Relaxed point defects in PtZn6O8 (Fm-3m)

Each is one defect in a periodic cell, named by the atoms that it adds and removes. Nearby atoms may have rearranged, and its site needn't be the most stable one. Unless it was free, the lattice is the bulk crystal's, which may come from another functional.

One interstitial Pt atom (O48Pt7Zn36, charge +1, atomic moments summing to 0.9 μB), loosely relaxed in r2SCAN:
91
Lattice="8.5656 -4.2828 4.2828 8.5656 4.2828 -4.2828 4.2828 8.5656 4.2828" pbc="T T T"
O 8.981 4.358 -2.317
Zn 10.929 4.272 -2.218
O 10.783 6.47 -2.16
Pt 7.689 4.128 -0.829
O 2.056 0.039 -0.038
Zn 6.309 1.981 -0.038
O 8.624 2.022 0.01
Zn 10.733 2.141 -0.026
O 12.86 2.249 0.007
Zn 15.047 2.217 -0.042
O 4.294 2.273 0.003
Pt 4.256 4.293 0.04
O 10.853 4.277 0.003
Pt 12.869 4.274 0.007
O 14.888 4.29 0.002
O 12.875 6.291 0.008
Zn 10.703 6.386 -0.032
Zn 15.011 6.386 0.024
O 8.546 6.522 -0.029
O 10.567 8.51 -0.027
Zn 10.722 10.623 -0.034
O 12.868 10.824 0.005
O 6.214 4.468 0.428
Zn 14.559 0.067 1.715
O 8.561 0.009 2.001
O 12.843 4.313 2.023
O 8.544 8.525 2.003
O 17.161 8.541 2.031
Zn 12.855 10.529 2.02
Zn 6.447 -0.008 2.134
Zn 10.66 0.012 2.122
O 6.401 2.105 2.11
Zn 8.53 2.157 2.129
O 10.705 2.157 2.136
O 14.924 2.17 2.1
Zn 17.165 2.205 2.078
O 4.223 4.323 2.055
Zn 10.669 4.283 2.119
Zn 14.988 4.292 2.139
Zn 8.533 6.393 2.135
O 10.678 6.405 2.121
Zn 12.843 6.407 2.135
Zn 10.682 8.48 2.104
O 10.669 10.536 2.07
Zn 8.535 10.632 2.145
O 15.001 10.644 2.125
O 6.456 -2.141 2.151
Zn 4.305 2.184 2.183
Zn 12.789 2.238 2.19
O 17.121 4.265 2.248
Zn 4.276 6.431 2.163
O 15.017 6.407 2.159
Zn 17.136 6.419 2.152
O 6.418 6.496 2.229
O 12.861 8.501 2.249
Zn 15.027 8.534 2.171
Zn 6.426 8.571 2.15
Zn 17.176 10.643 2.181
O 4.338 -0.039 2.271
O 12.74 -0.032 2.299
O 8.557 4.279 2.276
Zn 6.338 4.289 2.365
O 10.818 -0.027 4.223
O 19.432 8.527 4.182
O 8.582 -2.271 4.276
Zn 10.717 -2.129 4.269
O 12.797 2.028 4.305
Zn 10.662 2.114 4.272
O 8.559 2.249 4.268
Zn 14.89 2.251 4.323
O 6.553 4.247 4.333
Pt 8.575 4.268 4.294
O 10.588 4.277 4.272
O 15.095 4.281 4.273
Pt 17.118 4.26 4.27
O 8.591 6.286 4.314
O 17.13 6.285 4.292
Zn 10.703 6.404 4.272
Zn 14.993 6.425 4.283
Zn 6.492 6.468 4.312
O 12.84 6.544 4.274
O 10.829 8.521 4.271
Pt 4.325 8.56 4.275
Pt 12.848 8.555 4.267
O 14.866 8.556 4.283
Zn 10.697 -0.009 6.414
O 10.682 2.104 6.411
Zn 10.728 4.26 6.371
Zn 12.855 6.406 6.394
O 14.966 6.395 6.405
O 12.807 4.261 6.553

O in place of one Zn atom (O49Pt6Zn35, charge -2), loosely relaxed in r2SCAN:
90
Lattice="8.5656 -4.2828 4.2828 8.5656 4.2828 -4.2828 4.2828 8.5656 4.2828" pbc="T T T"
O 8.596 4.133 -2.283
O 10.846 6.353 -2.225
Zn 8.55 2.112 -2.112
O 10.703 2.111 -2.09
O 6.438 2.17 -2.115
Zn 12.82 2.198 -2.115
Zn 6.557 4.376 -2.103
Zn 10.587 4.33 -2.044
Zn 2.548 1.742 -0.08
Zn 10.625 6.501 -0.108
Pt 8.575 0.009 0.049
O 15.189 0.069 0.046
Zn 6.461 2.137 0.033
Zn 10.701 2.157 0.045
O 4.401 2.259 0
O 12.825 2.305 0.002
Pt 4.298 4.282 0.039
O 6.32 4.273 -0.009
O 10.77 4.309 0.026
Pt 12.795 4.329 0.026
O 12.783 6.344 0.045
Zn 6.532 6.387 -0.046
Zn 10.757 10.582 -0.05
O 12.816 10.765 0.021
O 6.557 -0.003 0.053
O 10.591 0.02 0.062
O 8.565 2.022 0.081
Zn 14.896 2.12 0.135
O 14.784 4.385 0.059
Zn 14.994 6.448 0.069
O 8.574 6.598 0.129
Pt 8.557 8.611 0.064
O 10.56 8.555 0.141
O 16.783 2.762 0.482
Zn 18.341 3.591 1.479
O 4.459 4.284 2.04
O 12.814 4.344 2.049
Zn 12.947 -2.043 2.068
O 8.593 -0.02 2.064
Zn 6.488 4.294 2.127
O 6.454 6.406 2.146
O 8.571 8.575 2.087
O 17.136 8.618 2.061
O 6.473 -2.133 2.197
Zn 10.71 -0.056 2.197
Zn 6.428 -0.002 2.231
O 6.453 2.118 2.197
Zn 8.589 2.118 2.217
Zn 12.764 2.147 2.228
O 14.744 2.138 2.233
O 10.708 2.185 2.171
Zn 14.975 4.206 2.174
Zn 10.7 4.323 2.171
Zn 4.223 6.312 2.175
O 10.71 6.424 2.226
Zn 8.586 6.455 2.176
Zn 12.828 6.458 2.15
O 14.947 6.533 2.176
Zn 17.189 6.527 2.21
Zn 10.684 8.572 2.19
Zn 15 8.591 2.194
O 4.275 0.003 2.294
O 12.797 0.001 2.293
Zn 4.299 2.271 2.252
O 8.567 4.271 2.308
O 12.831 8.601 2.316
O 16.976 4.551 2.365
O 9.009 -2.433 3.985
O 10.83 0.043 4.265
O 8.584 2.271 4.321
O 6.558 4.284 4.317
Pt 8.58 4.291 4.325
O 10.593 4.309 4.318
O 15.096 4.313 4.281
Zn 6.422 6.349 4.297
O 8.583 6.305 4.328
Zn 10.699 6.438 4.312
Zn 15.043 6.44 4.261
O 17.168 6.362 4.311
O 12.865 6.556 4.297
O 6.368 8.375 4.278
Pt 4.358 8.488 4.269
O 12.813 2.002 4.364
Zn 10.722 2.145 4.402
Zn 14.98 4.198 6.336
Zn 12.886 6.339 6.293
O 15.099 6.366 6.381
O 10.71 2.311 6.477
O 12.908 4.227 6.531
Zn 10.729 4.329 6.489

O in place of one Pt atom (O49Pt5Zn36, charge -2), loosely relaxed in r2SCAN:
90
Lattice="8.5656 -4.2828 4.2828 8.5656 4.2828 -4.2828 4.2828 8.5656 4.2828" pbc="T T T"
Zn 6.562 4.269 -2.264
O 10.701 2.166 -2.159
O 6.408 2.122 -2.104
Zn 10.536 4.281 -2.057
Zn 8.573 6.252 -2.054
O 10.725 6.419 -2.105
Zn 10.73 8.583 -2.096
O 8.54 4.249 -1.803
O 1.839 0.17 -0.001
Zn 14.919 1.968 -0.009
Zn 2.236 2.232 -0.001
O 4.301 2.247 0.009
Zn 6.48 2.178 -0.013
Zn 10.666 2.15 -0.003
O 12.797 2.263 -0.003
O 14.88 4.21 -0.015
Pt 4.288 4.281 0.006
O 6.292 4.288 0.043
Pt 12.853 4.268 0.006
O 12.876 6.286 0.025
Zn 6.417 6.406 0.004
Zn 10.717 6.447 0.024
Pt 8.572 8.564 -0.001
O 10.588 8.568 0.025
O 12.831 10.634 -0.014
O 8.577 2.002 0.068
O 10.845 4.299 0.054
O 8.556 6.553 0.05
O 8.576 -0.063 2.025
O 4.278 4.27 2.02
O 12.869 4.267 2.02
O 8.529 8.594 2.018
O 17.112 8.587 2.005
Zn 12.83 10.841 2.003
O 6.426 -2.129 2.139
Zn 10.704 -0.005 2.138
Zn 4.285 2.119 2.147
Zn 12.858 2.12 2.142
O 15.007 2.138 2.115
Zn 15.05 4.244 2.099
O 10.697 6.44 2.149
Zn 12.865 6.419 2.133
O 15.026 6.407 2.12
Zn 10.727 8.594 2.13
Zn 14.978 8.582 2.13
Zn 6.434 -0.031 2.15
O 6.418 2.102 2.157
Zn 8.568 2.121 2.162
O 10.712 2.135 2.158
Zn 6.397 4.293 2.151
Zn 10.694 4.288 2.151
O 6.431 6.456 2.169
Zn 8.538 6.474 2.183
Zn 17.162 6.463 2.166
O 4.247 -0.012 2.267
O 12.854 -0.004 2.273
O 17.165 4.231 2.264
O 8.538 4.288 2.255
O 12.864 8.582 2.278
O 15.129 4.273 4.227
O 12.865 6.542 4.215
O 8.94 -3.909 4.281
O 8.74 -2.447 4.287
O 10.822 0.008 4.275
O 12.863 2.002 4.27
Zn 6.44 2.109 4.285
Zn 10.749 2.191 4.302
O 8.57 2.272 4.269
O 6.526 4.251 4.279
Pt 8.542 4.29 4.275
O 10.553 4.312 4.255
O 8.507 6.31 4.284
O 17.149 6.298 4.261
Zn 6.243 6.372 4.28
Zn 10.703 6.411 4.281
Zn 15.017 6.42 4.254
Zn 19.388 6.555 4.277
O 10.836 8.547 4.288
Pt 12.853 8.555 4.286
O 14.869 8.566 4.27
O 19.198 8.564 4.272
O 12.818 4.272 6.083
Zn 14.819 4.287 6.332
Zn 12.854 6.262 6.335
O 10.681 2.123 6.385
Zn 8.541 6.435 6.398
O 15.003 6.426 6.391
Zn 17.147 6.44 6.389
Zn 12.83 2.293 6.536
Zn 10.843 4.282 6.532

O in place of one Pt atom (O49Pt5Zn36, charge -4), loosely relaxed in r2SCAN:
90
Lattice="8.5656 -4.2828 4.2828 8.5656 4.2828 -4.2828 4.2828 8.5656 4.2828" pbc="T T T"
Zn 10.659 4.281 -2.315
Zn 8.595 6.295 -2.268
O 10.754 6.458 -2.117
Zn 6.709 4.272 -2.013
O 8.679 4.281 -2.028
Zn 2.091 2.005 -0.023
O 8.554 2.009 0.007
Zn 6.429 2.145 -0.007
Zn 10.638 2.18 -0.021
O 4.319 2.254 -0.018
O 12.714 2.293 0.012
Zn 15.276 2.271 -0.025
Pt 4.287 4.268 -0.005
O 6.311 4.276 -0.005
O 10.826 4.308 0.041
Pt 12.822 4.287 0.01
O 14.845 4.27 -0.017
O 12.866 6.314 0.006
Zn 10.68 6.385 -0.029
Zn 15.012 6.397 0.028
O 8.615 6.548 0
Pt 8.568 8.564 -0.004
O 10.595 8.556 0.002
Zn 11.039 10.532 0.008
O 12.997 10.571 -0.017
O 14.717 0.484 0.474
O 8.54 -0.027 2.012
Zn 12.955 2.024 2.037
O 4.335 4.251 2.012
O 12.825 4.264 2.029
O 16.989 8.546 1.977
O 8.589 8.564 2.014
Zn 12.914 10.848 1.993
Zn 6.394 -0.017 2.12
Zn 10.683 -0.025 2.14
Zn 4.283 2.14 2.131
O 6.438 2.108 2.132
O 6.48 6.384 2.092
Zn 8.564 6.424 2.128
O 14.929 6.396 2.139
Zn 10.7 8.567 2.141
Zn 14.912 8.571 2.085
O 10.73 10.691 2.136
Zn 8.558 2.114 2.158
O 10.661 2.129 2.16
O 15.02 2.261 2.247
Zn 6.395 4.3 2.174
Zn 10.722 4.25 2.152
Zn 15.035 4.309 2.162
O 10.712 6.429 2.16
Zn 12.837 6.399 2.155
Zn 17.139 10.607 2.233
O 15.021 10.686 2.158
Zn 8.652 -2.265 2.271
O 4.268 0.003 2.282
O 12.765 -0.008 2.281
O 8.593 4.268 2.25
O 17.139 4.317 2.268
Zn 4.321 6.549 2.254
Zn 17.293 6.557 2.29
Zn 6.398 8.58 2.269
O 12.828 8.565 2.263
O 19.088 8.028 3.732
O 12.855 2.002 4.245
Zn 10.738 2.094 4.243
O 6.546 4.224 4.248
O 8.664 -2.025 4.278
O 10.847 -0.059 4.251
O 8.552 2.243 4.284
Zn 14.954 2.207 4.302
Pt 8.543 4.262 4.269
O 10.57 4.294 4.278
O 15.131 4.294 4.308
O 8.548 6.277 4.272
O 17.032 6.276 4.287
Zn 10.669 6.447 4.286
Zn 14.943 6.395 4.291
O 12.817 6.543 4.289
Zn 6.401 6.592 4.271
O 6.601 8.581 4.264
O 10.803 8.565 4.281
Pt 12.826 8.558 4.281
O 14.831 8.563 4.276
Zn 11.039 4.324 6.246
Zn 10.667 -0.038 6.339
O 10.759 1.997 6.272
O 12.982 4.285 6.28
O 10.661 6.426 6.406
O 15.031 6.447 6.386
Zn 17.18 6.485 6.354

O in place of one Pt atom (O49Pt5Zn36, charge -1, atomic moments summing to 0.9 μB), loosely relaxed in r2SCAN:
90
Lattice="8.5656 -4.2828 4.2828 8.5656 4.2828 -4.2828 4.2828 8.5656 4.2828" pbc="T T T"
O 10.692 2.175 -2.173
O 6.414 2.126 -2.109
O 10.716 6.414 -2.123
Zn 10.735 8.588 -2.094
O 8.557 4.274 -1.994
Zn 10.599 4.283 -2.045
Zn 8.568 6.318 -2.042
O 1.79 0.165 -0.003
O 8.579 1.999 0.049
Zn 14.879 1.977 -0.017
Zn 10.665 2.145 -0.001
Zn 2.25 2.242 0
Zn 6.48 2.173 -0.018
O 4.304 2.257 0.001
O 12.782 2.263 -0.009
O 14.868 4.219 -0.02
Pt 4.297 4.288 0.004
O 6.296 4.292 0.023
O 10.837 4.304 0.047
Pt 12.844 4.27 0
O 12.87 6.293 0.016
Zn 6.414 6.403 0.004
O 8.552 6.546 0.049
Zn 10.724 6.455 0.031
Pt 8.567 8.561 0
O 10.573 8.559 0.021
O 12.823 10.632 -0.014
O 8.586 -0.058 2.033
Zn 15.079 -0.006 2.003
O 4.289 4.272 2.018
O 12.858 4.27 2.016
O 8.523 8.591 2.022
O 17.114 8.581 2.014
Zn 12.827 10.793 1.998
Zn 6.43 -0.023 2.147
Zn 10.718 0.005 2.137
Zn 4.293 2.134 2.147
O 6.426 2.107 2.146
Zn 12.85 2.132 2.149
O 15.011 2.141 2.104
Zn 6.416 4.28 2.139
Zn 15.028 4.252 2.093
Zn 12.863 6.423 2.135
O 15.019 6.403 2.123
Zn 10.718 8.589 2.135
Zn 14.986 8.57 2.135
O 6.441 -2.127 2.152
Zn 8.57 2.117 2.163
O 10.713 2.142 2.162
Zn 10.696 4.291 2.159
O 10.699 6.44 2.154
Zn 17.157 6.441 2.155
O 6.431 6.46 2.177
Zn 8.542 6.461 2.19
O 4.241 -0.006 2.257
O 12.858 0.003 2.271
O 17.16 4.225 2.26
O 8.548 4.284 2.261
Zn 4.271 6.52 2.261
O 12.866 8.577 2.275
O 15.122 4.269 4.231
O 12.869 6.542 4.229
O 8.926 -3.919 4.28
O 8.735 -2.491 4.285
O 10.836 0.01 4.283
O 12.869 2.008 4.287
Zn 6.443 2.107 4.28
Zn 10.747 2.191 4.303
O 8.576 2.266 4.278
O 6.544 4.241 4.276
Pt 8.554 4.286 4.284
O 10.564 4.312 4.28
Zn 6.232 6.326 4.277
O 8.519 6.308 4.291
O 17.142 6.291 4.262
Zn 10.694 6.418 4.286
Zn 15.027 6.432 4.251
Zn 19.377 6.548 4.276
O 10.843 8.547 4.287
Pt 12.856 8.555 4.283
O 14.869 8.566 4.272
O 19.194 8.566 4.272
O 12.84 4.285 6.278
Zn 14.886 4.286 6.319
Zn 12.849 6.32 6.322
O 10.687 2.128 6.391
Zn 8.534 6.435 6.391
O 14.994 6.42 6.41
Zn 17.153 6.444 6.388
Zn 10.792 4.277 6.547

O in place of one Pt atom (O49Pt5Zn36, charge -3, atomic moments summing to 0.9 μB), loosely relaxed in r2SCAN:
90
Lattice="8.5656 -4.2828 4.2828 8.5656 4.2828 -4.2828 4.2828 8.5656 4.2828" pbc="T T T"
Zn 10.669 4.278 -2.308
Zn 8.611 6.31 -2.253
O 8.677 4.284 -2.05
O 10.757 6.452 -2.128
Zn 6.736 4.273 -1.922
Zn 2.098 2.006 -0.028
O 8.547 2.005 0.001
Zn 6.425 2.133 -0.006
Zn 10.654 2.168 -0.02
O 4.321 2.265 -0.022
O 12.762 2.281 0.019
Zn 15.288 2.35 -0.02
Pt 4.287 4.275 -0.012
O 6.309 4.281 0.029
O 10.828 4.288 0.025
Pt 12.831 4.283 0.009
O 14.854 4.304 -0.014
O 12.853 6.303 0.004
Zn 10.673 6.373 -0.033
Zn 14.992 6.42 0.018
O 8.591 6.545 0.001
O 10.588 8.524 -0.013
Zn 11.031 10.467 -0.006
O 12.967 10.605 -0.018
O 14.798 0.462 0.468
O 8.535 -0.019 2.006
O 4.311 4.267 2.007
O 12.831 4.273 2.03
O 17.046 8.532 1.995
O 8.601 8.573 2.007
Zn 12.917 10.835 2.001
Zn 6.396 -0.011 2.107
Zn 10.681 -0.027 2.138
Zn 4.278 2.134 2.127
O 6.422 2.124 2.134
Zn 8.551 2.12 2.144
O 10.673 2.128 2.148
Zn 12.921 2.067 2.079
Zn 10.709 4.256 2.132
O 6.476 6.399 2.103
Zn 8.56 6.427 2.139
O 10.702 6.423 2.148
Zn 12.833 6.413 2.148
O 14.954 6.403 2.142
Zn 10.71 8.566 2.139
Zn 14.941 8.572 2.104
O 10.732 10.716 2.118
O 15.018 2.234 2.227
Zn 6.391 4.308 2.186
O 8.573 4.266 2.245
Zn 15.007 4.303 2.176
Zn 4.334 6.526 2.238
Zn 17.209 6.476 2.21
Zn 17.143 10.614 2.222
O 15.025 10.678 2.16
O 4.282 -0.013 2.28
O 12.79 0.002 2.26
O 17.132 4.301 2.261
Zn 6.384 8.582 2.271
O 12.834 8.56 2.264
O 19.092 8.074 3.797
O 10.845 -0.041 4.245
Zn 10.719 2.087 4.245
O 10.571 4.282 4.245
O 8.657 -2.053 4.283
O 12.847 2.008 4.254
O 8.549 2.243 4.28
Zn 14.953 2.212 4.31
O 6.549 4.243 4.267
Pt 8.549 4.261 4.271
O 15.127 4.298 4.306
Pt 17.133 4.281 4.278
O 8.562 6.268 4.286
O 17.065 6.293 4.271
Zn 10.677 6.444 4.282
Zn 14.952 6.4 4.298
O 12.816 6.548 4.284
Zn 6.391 6.585 4.28
O 6.593 8.577 4.266
O 10.799 8.559 4.275
Pt 12.83 8.558 4.277
O 14.846 8.562 4.272
Zn 11.014 4.291 6.193
Zn 10.671 -0.038 6.332
O 10.739 2.038 6.312
O 12.946 4.275 6.321
O 10.682 6.402 6.431
O 15.023 6.449 6.387
Zn 17.176 6.482 6.357
Zn 12.916 6.297 6.545

Zn in place of one O atom (O47Pt6Zn37, charge +2), loosely relaxed in r2SCAN:
90
Lattice="8.5656 -4.2828 4.2828 8.5656 4.2828 -4.2828 4.2828 8.5656 4.2828" pbc="T T T"
O 8.564 4.29 -2.253
Zn 8.533 2.159 -2.16
O 10.672 2.162 -2.161
O 10.675 6.416 -2.154
Zn 10.578 4.29 -2.077
Pt 12.825 4.279 -0.064
O 6.439 0.007 -0.006
O 8.558 2.016 0.001
O 4.188 2.099 0.002
Zn 10.673 2.145 0.001
Zn 14.979 2.06 -0.001
Zn 6.503 2.231 -0.006
O 12.812 2.266 -0.02
Pt 4.244 4.222 -0.003
O 6.265 4.264 -0.022
O 10.809 4.293 -0.002
O 14.849 4.263 -0.012
O 12.826 6.299 -0.011
Zn 10.674 6.428 -0.006
Zn 14.974 6.43 0.005
O 8.537 6.547 0.005
O 10.548 8.582 0.016
O 12.85 10.815 -0.009
Pt 8.528 8.565 0.058
O 12.83 4.28 1.927
O 8.561 0.016 2.013
O 4.251 4.272 2.014
O 17.092 8.584 2.014
O 4.201 0 2.1
Zn 10.672 0.009 2.148
Zn 14.971 0.002 2.056
O 6.4 2.132 2.133
Zn 12.825 2.102 2.108
O 14.947 2.15 2.144
Zn 17.078 2.137 2.142
Zn 8.561 2.17 2.141
O 10.698 2.151 2.143
Zn 6.391 4.285 2.135
Zn 10.689 4.274 2.131
Zn 14.976 4.275 2.125
O 6.39 6.427 2.14
Zn 8.532 6.358 2.075
Zn 12.844 6.422 2.111
O 14.981 6.416 2.125
Zn 10.787 8.57 2.052
Zn 14.956 8.561 2.133
O 10.662 -2.158 2.158
Zn 6.51 -0.002 2.234
Zn 4.25 2.203 2.205
Zn 19.235 4.301 2.159
O 10.681 6.435 2.154
Zn 17.109 6.457 2.178
O 8.462 8.559 2.182
Zn 17.101 10.641 2.205
O 10.676 10.685 2.158
O 12.803 -0.022 2.265
O 8.545 4.294 2.262
O 17.109 4.287 2.349
O 12.843 8.563 2.263
O 8.564 -2.248 4.288
Zn 10.572 -2.062 4.288
O 10.793 0.01 4.29
O 12.824 1.931 4.276
Zn 14.953 2.121 4.262
Zn 10.695 2.155 4.288
O 8.552 2.35 4.283
O 6.527 4.282 4.271
Pt 8.543 4.341 4.283
O 10.566 4.292 4.297
O 15.077 4.274 4.271
Zn 10.795 6.329 4.284
O 17.083 6.298 4.303
Zn 6.296 6.357 4.273
Zn 14.954 6.413 4.271
O 8.474 6.464 4.28
O 12.847 6.55 4.264
Zn 19.254 6.506 4.279
Pt 4.505 8.567 4.279
Zn 8.681 8.563 4.282
Pt 12.803 8.566 4.277
O 14.798 8.564 4.278
O 19.292 8.566 4.279
Zn 14.855 4.273 6.344
O 10.665 2.138 6.417
Zn 12.795 2.137 6.428
O 10.688 6.448 6.394
Zn 12.821 6.414 6.433
Zn 17.087 6.481 6.364
Zn 10.696 4.28 6.503
O 12.849 4.274 6.528

Zn in place of one O atom (O47Pt6Zn37, charge +4), loosely relaxed in r2SCAN:
90
Lattice="8.5656 -4.2828 4.2828 8.5656 4.2828 -4.2828 4.2828 8.5656 4.2828" pbc="T T T"
O 8.518 4.286 -2.275
O 10.657 2.247 -2.225
O 10.645 6.326 -2.222
Zn 8.54 2.135 -2.136
Zn 12.82 2.098 -2.099
Zn 10.553 4.285 -1.956
Pt 12.821 4.279 -0.061
Pt 0.031 0.006 -0.004
O 6.466 0.008 -0.009
O 15.206 0 0.004
O 8.575 2.022 -0.01
O 4.2 2.098 -0.001
Zn 10.694 2.132 0.024
Zn 6.513 2.225 0.003
Zn 14.971 2.18 -0.003
O 12.822 2.257 -0.031
Pt 4.24 4.225 0
O 6.259 4.268 0.008
O 10.806 4.285 0.028
O 14.841 4.288 -0.023
O 12.8 6.293 -0.025
Zn 10.678 6.426 0.029
Zn 14.973 6.422 -0.004
O 8.527 6.544 0.017
O 10.545 8.544 0.007
Zn 10.675 10.675 0.001
O 12.831 10.84 -0.007
Pt 8.525 8.561 0.053
O 12.828 4.28 1.928
O 8.572 0.009 2.011
O 4.226 4.255 2.018
O 17.092 8.597 2.025
Zn 8.541 -2.124 2.125
O 4.232 -0.002 2.091
Zn 10.679 0.03 2.135
O 6.413 2.136 2.132
O 10.7 2.149 2.146
Zn 12.823 2.124 2.115
O 14.952 2.132 2.121
Zn 8.563 2.171 2.138
Zn 6.397 4.258 2.132
Zn 10.686 4.279 2.141
Zn 14.964 4.286 2.122
Zn 8.532 6.367 2.097
Zn 12.847 6.421 2.108
O 14.985 6.404 2.116
Zn 14.977 8.535 2.148
Zn 10.8 8.561 2.054
O 10.677 10.694 2.125
O 10.65 -2.207 2.228
Zn 6.509 0.007 2.217
Zn 14.954 -0.001 2.172
Zn 4.252 2.177 2.192
Zn 17.077 2.152 2.169
Zn 19.242 4.31 2.164
Zn 17.109 6.448 2.156
O 6.358 6.467 2.197
O 10.687 6.45 2.165
O 8.436 8.557 2.184
O 12.809 -0.021 2.26
O 8.532 4.305 2.271
O 17.133 4.279 2.348
O 12.868 8.571 2.256
O 15.073 4.272 4.241
Zn 14.963 6.428 4.245
O 8.535 -2.266 4.288
Zn 10.56 -1.953 4.29
O 10.788 0.039 4.299
O 12.83 1.933 4.284
Zn 14.955 2.116 4.259
Zn 10.686 2.158 4.275
O 8.564 2.357 4.287
O 6.524 4.254 4.286
Pt 8.539 4.344 4.285
O 10.561 4.301 4.272
Zn 6.286 6.241 4.276
Zn 10.803 6.339 4.274
O 17.079 6.301 4.302
O 8.461 6.48 4.278
O 12.867 6.549 4.27
Zn 8.733 8.567 4.274
Pt 12.825 8.569 4.275
O 14.816 8.569 4.274
Zn 14.853 4.274 6.234
Zn 12.799 2.107 6.412
Zn 10.691 4.284 6.384
O 10.703 6.41 6.413
Zn 17.08 6.476 6.37
O 10.675 2.178 6.453
O 12.846 4.276 6.554

Zn in place of one O atom (O47Pt6Zn37, charge -2), loosely relaxed in r2SCAN:
90
Lattice="8.5656 -4.2828 4.2828 8.5656 4.2828 -4.2828 4.2828 8.5656 4.2828" pbc="T T T"
Pt 8.578 4.28 -4.264
Zn 8.621 2.17 -2.166
O 6.571 2.265 -2.159
O 8.645 4.355 -2.246
Zn 6.502 4.344 -2.127
Zn 8.733 6.531 -2.052
Zn 10.725 4.627 -2.05
Zn 11.581 6.987 -1.648
O 4.522 2.316 -0.335
Zn 6.592 2.256 -0.073
O 2.024 0.009 0.046
O 10.563 -0.004 0.014
O 8.605 2.006 -0.005
Zn 10.737 2.073 -0.023
Zn 15.044 2.116 0.044
O 12.91 2.209 0.039
Pt 12.899 4.225 -0.006
O 6.329 4.339 0.031
O 14.909 4.27 0.044
O 12.927 6.257 0.027
Zn 10.739 10.687 -0.019
O 12.849 10.825 -0.004
Zn 2.176 2.248 0.133
O 10.878 4.064 0.055
Zn 10.251 6.078 0.09
O 8.316 6.633 0.17
O 10.48 8.729 0.179
Zn 4.388 1.326 1.341
O 8.593 -0.018 2
O 6.433 2.022 2.03
O 4.359 4.317 1.999
O 12.822 4.305 2.01
Zn 12.747 6.468 2.041
O 17.155 8.568 2.01
Zn 10.735 -0.005 2.076
Zn 8.566 2.123 2.133
Zn 12.852 2.136 2.136
O 10.705 2.171 2.148
O 10.61 6.339 2.106
Zn 14.882 8.545 2.07
O 8.528 8.609 2.076
Zn 10.661 8.597 2.148
O 14.97 10.587 2.115
O 10.665 -2.145 2.16
Zn 6.6 -0.103 2.247
O 12.899 0.068 2.234
O 14.996 2.151 2.164
Zn 6.368 4.222 2.158
Zn 10.696 4.247 2.167
Zn 14.876 4.306 2.186
Zn 4.242 6.346 2.2
O 14.925 6.516 2.165
Zn 17.017 6.543 2.189
Zn 6.41 8.582 2.206
Zn 17.106 10.563 2.196
O 4.577 -0.363 2.292
O 8.5 4.247 2.259
O 16.859 4.474 2.339
O 6.396 6.458 2.255
Zn 8.473 6.479 2.255
O 12.784 8.554 2.251
O 10.864 0.131 4.067
Pt 12.886 0.025 4.247
Zn 6.365 2.137 4.188
Zn 10.717 2.207 4.239
O 12.792 6.539 4.228
O 10.802 8.518 4.213
O 12.839 2.039 4.328
O 8.499 2.244 4.26
Zn 14.895 2.194 4.337
O 6.542 4.255 4.255
Pt 8.549 4.262 4.267
O 10.572 4.279 4.282
O 15.005 4.335 4.333
O 8.587 6.283 4.307
Zn 10.699 6.41 4.309
Zn 14.894 6.413 4.27
O 17.079 6.376 4.305
Zn 6.423 6.454 4.328
O 19.395 8.546 4.277
Pt 12.819 8.551 4.259
O 8.607 -2.269 4.351
Pt 17.037 4.361 4.352
Zn 10.2 0.101 6.02
Zn 17.175 6.521 6.287
O 10.616 2.124 6.375
Zn 10.746 4.252 6.434
Zn 12.902 6.362 6.431
O 10.864 6.333 6.451
O 12.844 4.211 6.558

Zn in place of one O atom (O47Pt6Zn37, charge -4), loosely relaxed in r2SCAN:
90
Lattice="8.5656 -4.2828 4.2828 8.5656 4.2828 -4.2828 4.2828 8.5656 4.2828" pbc="T T T"
O 8.496 4.315 -2.23
Zn 10.541 4.395 -2.054
Zn 10.736 8.633 -2.067
O 10.614 6.648 -1.896
O 6.302 4.258 -0.112
Zn 6.45 6.348 -0.064
Pt 0.054 0.01 0.003
Zn 2.816 0.004 0.019
O 8.576 2.014 0.003
Zn 14.936 2.012 -0.015
Zn 10.733 2.132 -0.01
Zn 6.492 2.153 -0.028
O 4.471 2.269 -0.014
O 12.853 2.292 -0.002
Pt 4.29 4.264 -0.014
O 10.855 4.295 -0.011
Pt 12.885 4.297 0.004
O 12.899 6.322 -0.027
Pt 8.571 8.576 0.012
O 10.587 8.679 0.024
O 12.787 10.793 -0.037
O 14.891 4.286 0.052
Zn 10.705 6.488 0.083
O 8.56 6.553 0.065
O 6.337 6.181 1.929
O 8.567 0.009 2.014
Zn 14.945 -0.023 2.006
Zn 4.151 2.045 2.047
O 4.279 4.211 2.01
O 12.813 4.285 2.033
O 8.743 8.576 2.007
O 17.135 8.561 1.982
Zn 10.716 -0.007 2.134
O 10.692 2.125 2.114
Zn 12.838 2.142 2.138
O 6.492 2.171 2.147
Zn 8.579 2.164 2.13
Zn 6.416 4.198 2.087
Zn 10.697 4.309 2.124
Zn 14.976 4.283 2.138
O 10.769 6.417 2.109
Zn 12.861 6.432 2.116
Zn 17.12 6.424 2.139
Zn 10.77 8.595 2.129
Zn 15.015 8.567 2.143
O 10.758 10.715 2.129
Zn 12.868 10.738 2.105
Zn 6.522 -0.018 2.183
O 14.957 2.16 2.159
Zn 17.097 2.178 2.158
O 8.616 4.305 2.24
O 14.973 6.446 2.153
Zn 8.443 6.512 2.227
Zn 8.481 10.639 2.208
O 14.954 10.602 2.235
O 4.519 0.009 2.298
O 12.825 -0.012 2.265
O 17.05 4.316 2.266
O 12.857 8.556 2.263
Zn 6.275 6.35 4.176
O 8.471 -2.222 4.312
O 10.823 -0.008 4.305
O 12.77 2.007 4.25
Zn 10.694 2.145 4.28
Zn 6.416 2.152 4.253
O 8.535 2.242 4.279
O 10.609 4.23 4.274
O 6.572 4.292 4.266
Pt 8.602 4.274 4.261
O 15.107 4.252 4.296
O 8.785 6.264 4.267
O 17.106 6.296 4.291
Zn 10.795 6.381 4.293
Zn 14.999 6.425 4.287
O 12.848 6.543 4.266
Zn 19.226 6.558 4.306
O 10.864 8.559 4.28
Pt 12.875 8.562 4.279
O 14.901 8.56 4.282
O 18.877 8.564 4.281
Zn 10.532 -2.055 4.367
Zn 8.478 6.524 6.323
O 14.927 6.508 6.335
O 10.677 2.123 6.405
Zn 12.818 2.12 6.385
Zn 14.833 4.196 6.359
O 10.745 6.404 6.433
O 12.761 4.244 6.505
Zn 12.851 6.385 6.451
Zn 10.654 4.293 6.551
